Relaxed surfaces of AuPd3 (Pm-3m)

Miller indices refer to the conventional cell with roughly a = 4.0 Å. A slab's termination, or an adsorbate's site, needn't be the most stable one. Unless it was free, the lattice is the bulk crystal's, which may come from another functional.

A (111) slab (4 Au and 12 Pd atoms), relaxed in RPBE:
16
Lattice="5.7055 0 0 2.8527 4.9411 0 0 0 21.2677" pbc="T T F"
Au 0 0 7.079
Pd 2.853 0.009 7.164
Pd 1.434 2.466 7.164
Pd 4.272 2.466 7.164
Pd 1.423 0.822 9.476
Pd 4.283 0.822 9.476
Pd 2.853 3.298 9.476
Au 5.705 3.294 9.472
Au 2.853 1.647 11.795
Pd 5.705 1.643 11.791
Pd 4.276 4.12 11.791
Pd 7.135 4.12 11.791
Pd 4.287 2.475 14.104
Pd 7.124 2.475 14.104
Pd 5.705 4.932 14.104
Au 0 0 14.188

A (111) slab with OH added as an adsorbate (12 Au, 1 H, 1 O and 36 Pd atoms), relaxed in RPBE with the first 24 atoms held:
50
Lattice="8.5582 4.9411 0 0 9.8821 0 0 0 21.2677" pbc="T T F"
Au 0 0 5.829
Au 2.853 4.941 5.829
Au 5.705 9.882 5.829
Pd 1.434 2.466 5.914
Pd 4.272 2.466 5.914
Pd 0 4.95 5.914
Pd 5.705 4.95 5.914
Pd 1.419 7.407 5.914
Pd 4.287 7.407 5.914
Pd 7.124 7.407 5.914
Pd 2.853 9.891 5.914
Pd 7.139 12.348 5.914
Pd 1.423 0.822 8.226
Au 0 3.294 8.222
Pd 2.853 3.298 8.226
Au 5.705 3.294 8.222
Pd 1.43 5.763 8.226
Pd 4.276 5.763 8.226
Pd 7.135 5.763 8.226
Pd 0 8.239 8.226
Au 2.853 8.235 8.222
Pd 5.705 8.239 8.226
Pd 4.283 10.704 8.226
Pd 7.128 10.704 8.226
Pd 4.278 4.114 10.546
Pd 7.124 4.114 10.529
Au 0 6.592 10.531
Pd 2.864 6.576 10.546
Pd 1.435 9.055 10.529
Pd 4.281 9.055 10.546
Pd 5.694 11.516 10.546
Pd 0 1.654 10.559
Au 2.828 1.655 10.593
Pd 1.428 4.108 10.561
Au 5.73 6.596 10.593
Pd 7.13 9.049 10.561
Pd 0 4.991 12.831
Au 2.857 4.916 12.949
Pd 5.688 4.881 12.866
Pd 1.45 7.388 12.854
Pd 4.27 7.381 12.873
Au 0 9.791 12.879
Pd 2.87 9.822 12.865
Au 5.702 9.857 12.95
Pd 4.289 12.322 12.872
Pd 7.108 12.329 12.855
Pd 1.44 2.43 12.97
Pd 7.118 7.371 12.97
O 0 2.531 14.572
H 0 3.435 14.942

A (111) slab with OH added as an adsorbate (12 Au, 1 H, 1 O and 36 Pd atoms), relaxed in RPBE with the first 24 atoms held:
50
Lattice="8.5582 4.9411 0 0 9.8821 0 0 0 21.2677" pbc="T T F"
Au 0 0 5.829
Au 2.853 4.941 5.829
Au 5.705 9.882 5.829
Pd 1.434 2.466 5.914
Pd 4.272 2.466 5.914
Pd 0 4.95 5.914
Pd 5.705 4.95 5.914
Pd 1.419 7.407 5.914
Pd 4.287 7.407 5.914
Pd 7.124 7.407 5.914
Pd 2.853 9.891 5.914
Pd 7.139 12.348 5.914
Pd 1.423 0.822 8.226
Au 0 3.294 8.222
Pd 2.853 3.298 8.226
Au 5.705 3.294 8.222
Pd 1.43 5.763 8.226
Pd 4.276 5.763 8.226
Pd 7.135 5.763 8.226
Pd 0 8.239 8.226
Au 2.853 8.235 8.222
Pd 5.705 8.239 8.226
Pd 4.283 10.704 8.226
Pd 7.128 10.704 8.226
Pd 0.002 1.643 10.535
Pd 1.428 4.121 10.535
Pd 4.277 4.121 10.535
Pd 7.128 9.058 10.535
Pd 5.703 11.525 10.535
Pd 7.136 13.999 10.535
Au 0.01 6.594 10.566
Pd 2.853 6.595 10.553
Au 5.696 6.594 10.566
Pd 1.432 9.055 10.553
Pd 4.274 9.055 10.553
Au 2.853 11.518 10.566
Pd 1.412 2.51 12.852
Pd 4.294 2.51 12.852
Au 2.853 4.929 12.918
Pd 5.732 4.908 12.852
Au 8.548 4.947 12.918
Pd 1.333 7.358 12.91
Pd 4.373 7.358 12.91
Pd 7.174 7.405 12.852
Pd 8.532 9.85 12.852
Au 5.716 9.888 12.918
Pd 2.853 9.989 12.91
Pd 7.09 12.346 12.852
O 2.852 8.235 14.233
H 2.85 8.238 15.204

A (111) slab with O2H added as an adsorbate (12 Au, 1 H, 2 O and 36 Pd atoms), relaxed in RPBE with the first 24 atoms held:
51
Lattice="8.5582 4.9411 0 0 9.8821 0 0 0 21.2677" pbc="T T F"
Au 0 0 5.829
Au 2.853 4.941 5.829
Au 5.705 9.882 5.829
Pd 1.434 2.466 5.914
Pd 4.272 2.466 5.914
Pd 0 4.95 5.914
Pd 5.705 4.95 5.914
Pd 1.419 7.407 5.914
Pd 4.287 7.407 5.914
Pd 7.124 7.407 5.914
Pd 2.853 9.891 5.914
Pd 7.139 12.348 5.914
Pd 1.423 0.822 8.226
Au 0 3.294 8.222
Pd 2.853 3.298 8.226
Au 5.705 3.294 8.222
Pd 1.43 5.763 8.226
Pd 4.276 5.763 8.226
Pd 7.135 5.763 8.226
Pd 0 8.239 8.226
Au 2.853 8.235 8.222
Pd 5.705 8.239 8.226
Pd 4.283 10.704 8.226
Pd 7.128 10.704 8.226
Pd 4.273 4.122 10.537
Pd 7.13 4.12 10.528
Au 0.001 6.587 10.544
Pd 2.848 6.587 10.543
Au 5.699 6.596 10.543
Pd 7.123 9.062 10.539
Pd 5.702 11.527 10.537
Au 2.849 1.645 10.559
Pd 0.004 1.655 10.552
Pd 1.424 4.105 10.563
Pd 1.437 9.066 10.572
Pd 4.256 9.072 10.583
Pd 4.319 2.506 12.839
Pd 1.428 2.474 12.912
Pd 0.001 4.937 12.86
Au 8.511 4.932 12.902
Au 2.854 4.96 12.933
Pd 5.697 4.951 12.852
Pd 1.421 7.42 12.856
Pd 4.272 7.431 12.861
Pd 7.129 7.423 12.856
Au 5.725 9.889 12.929
Pd 7.126 12.359 12.85
Pd 2.84 9.916 12.977
O 2.757 10.298 14.958
O 1.978 1.61 15.22
H 1.103 1.229 15.452

A (111) slab with O2H added as an adsorbate (12 Au, 1 H, 2 O and 36 Pd atoms), relaxed in RPBE with the first 24 atoms held:
51
Lattice="8.5582 4.9411 0 0 9.8821 0 0 0 21.2677" pbc="T T F"
Au 0 0 5.829
Au 2.853 4.941 5.829
Au 5.705 9.882 5.829
Pd 1.434 2.466 5.914
Pd 4.272 2.466 5.914
Pd 0 4.95 5.914
Pd 5.705 4.95 5.914
Pd 1.419 7.407 5.914
Pd 4.287 7.407 5.914
Pd 7.124 7.407 5.914
Pd 2.853 9.891 5.914
Pd 7.139 12.348 5.914
Pd 1.423 0.822 8.226
Au 0 3.294 8.222
Pd 2.853 3.298 8.226
Au 5.705 3.294 8.222
Pd 1.43 5.763 8.226
Pd 4.276 5.763 8.226
Pd 7.135 5.763 8.226
Pd 0 8.239 8.226
Au 2.853 8.235 8.222
Pd 5.705 8.239 8.226
Pd 4.283 10.704 8.226
Pd 7.128 10.704 8.226
Pd 2.854 6.591 10.525
Au 5.715 6.581 10.548
Pd 1.419 9.056 10.538
Pd 4.289 9.056 10.538
Pd 7.13 9.058 10.545
Au 2.854 11.527 10.548
Au 8.551 11.522 10.548
Pd 7.137 13.999 10.545
Pd 0.02 1.659 10.59
Pd 1.424 4.106 10.555
Pd 4.284 4.105 10.556
Pd 5.689 11.541 10.59
Pd 2.856 9.781 12.829
Pd 1.424 2.411 12.942
Pd 0.007 4.911 12.862
Pd 5.704 4.91 12.862
Au 2.855 4.981 12.879
Pd 1.422 7.391 12.858
Pd 4.289 7.391 12.858
Pd 7.142 7.381 12.874
Au 5.728 9.837 12.942
Pd 4.287 12.292 12.941
Pd 7.127 12.322 12.874
Au 8.541 14.778 12.942
O 2.858 2.203 14.543
H 2.864 3.947 15.342
O 2.864 3.042 15.73

A (111) slab with O2H added as an adsorbate (12 Au, 1 H, 2 O and 36 Pd atoms), relaxed in RPBE with the first 24 atoms held:
51
Lattice="8.5582 4.9411 0 0 9.8821 0 0 0 21.2677" pbc="T T F"
Au 0 0 5.829
Au 2.853 4.941 5.829
Au 5.705 9.882 5.829
Pd 1.434 2.466 5.914
Pd 4.272 2.466 5.914
Pd 0 4.95 5.914
Pd 5.705 4.95 5.914
Pd 1.419 7.407 5.914
Pd 4.287 7.407 5.914
Pd 7.124 7.407 5.914
Pd 2.853 9.891 5.914
Pd 7.139 12.348 5.914
Pd 1.423 0.822 8.226
Au 0 3.294 8.222
Pd 2.853 3.298 8.226
Au 5.705 3.294 8.222
Pd 1.43 5.763 8.226
Pd 4.276 5.763 8.226
Pd 7.135 5.763 8.226
Pd 0 8.239 8.226
Au 2.853 8.235 8.222
Pd 5.705 8.239 8.226
Pd 4.283 10.704 8.226
Pd 7.128 10.704 8.226
Pd 0.001 1.643 10.544
Pd 4.278 4.112 10.54
Pd 2.86 6.577 10.541
Pd 1.43 9.049 10.529
Pd 4.279 9.052 10.539
Pd 7.132 9.051 10.548
Pd 5.697 11.519 10.541
Pd 7.126 13.991 10.529
Au 2.831 1.651 10.582
Pd 1.422 4.109 10.551
Au 5.729 6.594 10.586
Au 8.557 11.518 10.552
Pd 1.432 2.424 12.932
Au 2.865 4.925 12.921
Pd 5.694 4.891 12.863
Pd 1.456 7.402 12.857
Pd 4.275 7.389 12.868
Pd 7.141 7.375 12.931
Pd 2.863 9.828 12.863
Au 5.686 9.868 12.925
Pd 8.552 9.935 12.866
Pd 4.283 12.331 12.866
Pd 7.098 12.345 12.859
Au 8.557 14.743 12.892
O 8.503 7.534 14.589
O 0.012 3.978 15.147
H 7.669 9.006 15.521
